Relaxed structures: I41/amd TaBO4(110) on P4/nmm SrTiN2(001)

3 cells of TaBO4(110) on 5 of SrTiN2(001), with [001] along [110]; the film is strained by +4.2% and −0.1% in the plane and −2.1% along its normal. The learned potential PET-MAD placed the film on the substrate, for up to three pairs of terminations. DFT then relaxed up to 6 Å on each side of the interface, with the rest of the substrate held and the rest of the film rigid, and the same atoms of each slab alone.

The interface (24 B, 60 N, 96 O, 30 Sr, 24 Ta and 30 Ti atoms), relaxed in r2SCAN+rVV10:
264
Lattice="3.877 3.877 0 -11.6311 7.7541 0 0 0 53.76" pbc="T T F"
Sr 0.007 1.942 6.84
Sr -7.747 5.819 6.84
Sr -3.87 5.819 6.84
Sr 0.007 5.819 6.84
Sr -7.747 9.696 6.84
N -5.812 3.877 6.997
N -1.935 3.877 6.997
N 1.942 3.877 6.997
N -9.689 7.754 6.997
N -5.812 7.754 6.997
Ti -5.814 3.88 8.813
Ti -1.937 3.88 8.813
Ti 1.94 3.88 8.813
Ti -9.691 7.757 8.813
Ti -5.814 7.757 8.813
N -0.002 0.002 9.472
N -1.942 1.941 9.474
N 1.935 1.941 9.474
N -3.879 3.879 9.472
N -0.002 3.879 9.472
N -5.819 5.818 9.474
N -1.942 5.818 9.474
N -7.756 7.756 9.472
N -3.879 7.756 9.472
N -5.819 9.695 9.474
Ti 0 1.94 10.13
Ti -7.754 5.817 10.13
Ti -3.877 5.817 10.13
Ti 0 5.817 10.13
Ti -7.754 9.694 10.13
N 0 1.939 11.958
N -7.754 5.816 11.958
N -3.877 5.816 11.958
N 0 5.816 11.958
N -7.754 9.693 11.958
Sr -5.816 3.877 12.065
Sr -1.938 3.877 12.065
Sr 1.938 3.877 12.065
Sr -9.693 7.754 12.065
Sr -5.816 7.754 12.065
Sr 0 1.939 14.555
Sr -7.754 5.816 14.555
Sr -3.877 5.816 14.555
Sr 0 5.816 14.555
Sr -7.754 9.693 14.555
N -5.816 3.877 14.661
N -1.938 3.877 14.661
N 1.938 3.877 14.661
N -9.693 7.754 14.661
N -5.816 7.754 14.661
Ti -5.816 3.877 16.49
Ti -1.938 3.877 16.49
Ti 1.938 3.877 16.49
Ti -9.693 7.754 16.49
Ti -5.816 7.754 16.49
N 0 0 17.156
N -1.938 1.938 17.156
N 1.938 1.939 17.156
N -3.877 3.877 17.156
N 0 3.877 17.156
N -5.816 5.816 17.156
N -1.938 5.816 17.156
N -7.754 7.754 17.156
N -3.877 7.754 17.156
N -5.816 9.693 17.156
Ti 0 1.939 17.822
Ti -7.754 5.816 17.822
Ti -3.877 5.816 17.822
Ti 0 5.816 17.822
Ti -7.754 9.693 17.822
N 0 1.939 19.651
N -7.754 5.816 19.651
N -3.877 5.816 19.651
N 0 5.816 19.651
N -7.754 9.693 19.651
Sr -5.816 3.877 19.757
Sr -1.938 3.877 19.757
Sr 1.938 3.877 19.757
Sr -9.693 7.754 19.757
Sr -5.816 7.754 19.757
Sr 0 1.939 22.247
Sr -7.754 5.816 22.247
Sr -3.877 5.816 22.247
Sr 0 5.816 22.247
Sr -7.754 9.693 22.247
N -5.816 3.877 22.354
N -1.938 3.877 22.354
N 1.938 3.877 22.354
N -9.693 7.754 22.354
N -5.816 7.754 22.354
Ti -1.921 3.885 24.169
Ti 1.967 3.89 24.191
Ti -5.843 7.745 24.193
Ti -1.958 7.748 24.169
Ti -9.691 7.756 24.201
N -3.879 3.878 24.726
N -1.893 1.963 24.831
N 0.031 3.902 24.798
N -5.862 5.794 24.829
N -1.941 5.816 24.848
N -3.909 7.733 24.807
N -9.661 9.707 24.824
N -5.844 9.684 24.824
N -7.774 7.745 24.907
N -11.608 7.771 24.902
Ti 0.049 1.984 25.532
Ti -7.801 5.779 25.537
Ti -3.909 5.785 25.458
Ti 0.029 5.848 25.453
Ti -7.752 9.699 25.586
N -3.902 5.721 27.245
N 0.022 5.909 27.239
N 0.039 2.068 27.337
N -7.791 5.7 27.343
N -7.752 9.705 27.412
Sr -1.893 3.979 27.459
Sr -1.989 7.648 27.463
Sr 1.959 4.093 27.655
Sr -5.837 7.558 27.655
Sr -9.692 7.766 27.658
O -2.065 1.654 29.96
O -0.654 4.693 29.954
O -5.702 6.189 29.964
O -3.236 7.017 29.954
O -10.913 7.46 29.996
O -8.487 8.115 30
B 0.59 5.162 30.705
B -4.479 6.552 30.707
B -9.7 7.791 30.77
Ta -7.761 9.728 30.891
Ta -1.32 3.194 30.99
Ta -6.447 4.644 30.986
O -3.277 2.61 31.529
O -4.491 5.224 31.529
O 0.614 3.91 31.573
O -9.727 6.494 31.577
O -4.501 7.803 31.573
O -9.675 9.094 31.571
O -0.542 1.909 32.237
O 3.127 3.295 32.223
O -2.046 4.582 32.232
O -7.226 5.926 32.237
O -1.845 7.133 32.232
O -7.018 8.415 32.226
B -0.638 0.653 33.031
Ta 1.301 2.621 33.012
Ta -3.884 3.917 33.007
B -1.946 5.857 33.02
B -7.128 7.179 33.032
Ta -5.189 9.09 33.014
O 0.602 0.791 33.779
O 1.998 4.427 33.788
O -3.185 5.736 33.773
O -0.706 5.977 33.772
O -8.366 7.041 33.782
O -5.886 7.282 33.787
O -2.542 3.142 34.36
O -0.058 3.391 34.365
O -5.224 4.69 34.363
O -3.83 8.319 34.364
O -9 9.611 34.37
O -6.519 9.851 34.373
B -1.298 3.271 35.156
B -6.468 4.564 35.156
Ta 0.639 5.209 35.156
Ta -4.531 6.501 35.156
Ta -9.7 7.794 35.156
B -7.76 9.733 35.156
O -1.427 2.031 35.945
O -1.174 4.515 35.94
O -6.343 5.808 35.94
O -2.719 7.201 35.945
O -7.888 8.493 35.945
O -7.636 10.977 35.94
O 1.157 1.386 36.515
O -4.012 2.678 36.515
O 1.412 3.87 36.521
O -3.757 5.162 36.521
O -8.927 6.454 36.521
O -5.305 7.848 36.515
Ta -0.651 0.688 37.304
B 1.286 2.626 37.304
B -3.883 3.918 37.304
Ta -1.943 5.858 37.304
Ta -7.113 7.15 37.304
B -5.176 9.087 37.304
O 0.049 2.492 38.094
O 2.526 2.755 38.09
O -5.12 3.784 38.094
O -2.643 4.047 38.09
O -7.813 5.339 38.09
O -6.412 8.954 38.094
O -1.996 1.463 38.666
O -0.596 5.075 38.661
O -5.766 6.367 38.661
O -3.289 6.632 38.666
O -10.935 7.66 38.661
O -8.458 7.924 38.666
Ta -1.3 3.271 39.451
Ta -6.469 4.563 39.451
B 0.64 5.21 39.451
B -4.529 6.502 39.451
B -9.698 7.794 39.451
Ta -7.761 9.732 39.451
O -3.113 2.577 40.235
O 0.512 3.97 40.239
O -4.658 5.262 40.239
O -9.827 6.554 40.239
O -4.405 7.746 40.235
O -9.574 9.039 40.235
O -0.526 1.931 40.815
O 3.096 3.324 40.81
O -2.074 4.617 40.81
O -7.243 5.909 40.81
O -1.819 7.1 40.815
O -6.988 8.393 40.815
B -0.652 0.687 41.599
Ta 1.288 2.627 41.599
Ta -3.882 3.919 41.599
B -1.945 5.857 41.599
B -7.114 7.149 41.599
Ta -5.174 9.089 41.599
O 0.588 0.807 42.38
O 1.986 4.441 42.382
O -3.183 5.734 42.382
O -0.704 5.977 42.38
O -8.353 7.026 42.382
O -5.873 7.269 42.38
O -2.534 3.148 42.95
O -0.058 3.392 42.956
O -5.228 4.684 42.956
O -3.826 8.317 42.95
O -8.995 9.609 42.95
O -6.52 9.854 42.956
B -1.297 3.271 43.714
B -6.467 4.563 43.714
B -7.759 9.732 43.714
Ta 0.638 5.211 43.753
Ta -4.531 6.504 43.753
Ta -9.701 7.796 43.753
O -1.389 2.016 44.502
O -1.214 4.528 44.499
O -6.383 5.82 44.499
O -2.681 7.186 44.502
O -7.851 8.478 44.502
O -7.675 10.989 44.499
O 1.31 1.339 45.167
O -3.859 2.631 45.167
O 1.255 3.92 45.18
O -3.914 5.212 45.18
O -9.084 6.504 45.18
O -5.151 7.801 45.167
Ta -0.652 0.686 45.781
Ta -1.944 5.856 45.781
Ta -7.114 7.148 45.781
B 1.285 2.626 46.058
B -3.884 3.919 46.058
B -5.177 9.088 46.058
O 0.074 2.174 46.783
O 2.5 3.069 46.779
O -5.096 3.466 46.783
O -2.669 4.361 46.779
O -7.838 5.653 46.779
O -6.388 8.636 46.783

The strained slab of I41/amd TaBO4(110) alone (24 B, 96 O and 24 Ta atoms), relaxed in r2SCAN+rVV10:
144
Lattice="3.877 3.877 0 -11.6311 7.7541 0 0 0 30.72" pbc="T T F"
O -6.39 5.576 6.698
O -0.552 4.194 6.929
O -10.945 7.351 7.228
O -8.499 8.227 7.237
O -2.172 1.448 7.259
O -3.173 6.732 7.394
B 0.626 4.539 7.608
B -9.722 7.781 7.942
Ta -6.492 4.636 8.136
Ta -1.495 3.049 8.228
Ta -7.78 9.722 8.219
B -4.17 6.559 8.271
O -3.336 2.924 8.713
O 0.565 3.821 8.823
O -4.656 5.361 8.778
O -9.702 6.508 8.828
O -4.538 7.823 8.807
O -9.757 9.086 8.819
O -0.64 1.871 9.513
O 3.089 3.279 9.509
O -1.983 4.654 9.45
O -7.239 5.959 9.481
O -7.02 8.436 9.515
O -1.782 7.154 9.561
B -1.871 5.893 10.25
B -0.685 0.636 10.31
Ta 1.254 2.594 10.265
Ta -3.844 3.967 10.258
B -7.115 7.167 10.28
Ta -5.171 9.124 10.265
O 0.572 0.788 11.044
O -3.166 5.765 11.021
O -0.635 5.973 11.043
O -5.866 7.291 11.037
O 1.968 4.4 11.07
O -8.359 7.053 11.061
O -2.524 3.16 11.613
O -0.061 3.381 11.624
O -5.219 4.715 11.642
O -3.831 8.341 11.622
O -9.01 9.613 11.622
O -6.516 9.868 11.629
B -1.297 3.285 12.41
B -6.466 4.577 12.41
Ta 0.64 5.222 12.41
Ta -4.529 6.515 12.41
Ta -9.698 7.807 12.41
B -7.759 9.746 12.41
O -1.425 2.045 13.199
O -1.173 4.529 13.194
O -6.342 5.821 13.194
O -2.718 7.214 13.199
O -7.887 8.506 13.199
O -7.634 10.991 13.194
O 1.159 1.399 13.769
O -4.011 2.692 13.769
O 1.414 3.883 13.774
O -3.756 5.175 13.774
O -8.925 6.468 13.774
O -5.303 7.861 13.769
Ta -0.649 0.702 14.558
B 1.288 2.639 14.558
B -3.882 3.931 14.558
Ta -1.942 5.871 14.558
Ta -7.111 7.163 14.558
B -5.174 9.101 14.558
O 0.051 2.505 15.348
O 2.527 2.768 15.344
O -5.119 3.798 15.348
O -2.642 4.06 15.344
O -7.811 5.353 15.344
O -6.411 8.967 15.348
O -1.995 1.476 15.92
O -0.595 5.089 15.915
O -5.764 6.381 15.915
O -3.288 6.645 15.92
O -10.934 7.673 15.915
O -8.457 7.938 15.92
Ta -1.298 3.284 16.705
Ta -6.468 4.576 16.705
B 0.642 5.223 16.705
B -4.528 6.515 16.705
B -9.697 7.808 16.705
Ta -7.76 9.746 16.705
O -3.111 2.59 17.488
O 0.513 3.983 17.493
O -4.656 5.276 17.493
O -9.825 6.568 17.493
O -4.404 7.76 17.488
O -9.573 9.052 17.488
O -0.525 1.944 18.069
O 3.097 3.338 18.064
O -2.072 4.63 18.064
O -7.242 5.923 18.064
O -1.817 7.114 18.069
O -6.987 8.406 18.069
B -0.651 0.701 18.853
Ta 1.289 2.64 18.853
Ta -3.88 3.933 18.853
B -1.943 5.87 18.853
B -7.113 7.162 18.853
Ta -5.173 9.102 18.853
O 0.59 0.821 19.634
O 1.987 4.455 19.636
O -3.182 5.747 19.636
O -0.703 5.99 19.634
O -8.351 7.039 19.636
O -5.872 7.283 19.634
O -2.532 3.161 20.204
O -0.057 3.405 20.21
O -5.226 4.697 20.21
O -3.825 8.33 20.204
O -8.994 9.623 20.204
O -6.519 9.867 20.21
B -1.296 3.284 20.968
B -6.465 4.576 20.968
Ta 0.64 5.225 21.007
Ta -4.53 6.517 21.007
Ta -9.699 7.809 21.007
B -7.758 9.746 20.968
O -1.388 2.03 21.756
O -1.212 4.541 21.753
O -6.382 5.833 21.753
O -2.68 7.199 21.756
O -7.849 8.491 21.756
O -7.674 11.003 21.753
O 1.312 1.352 22.421
O -3.857 2.645 22.421
O 1.256 3.933 22.434
O -3.913 5.225 22.434
O -9.082 6.518 22.434
O -5.15 7.814 22.421
Ta -0.651 0.7 23.035
Ta -1.943 5.869 23.035
Ta -7.112 7.162 23.035
B 1.286 2.64 23.312
B -3.883 3.932 23.312
B -5.175 9.101 23.312
O 0.075 2.188 24.037
O 2.502 3.082 24.033
O -5.094 3.48 24.037
O -2.668 4.374 24.033
O -7.837 5.667 24.033
O -6.387 8.649 24.037
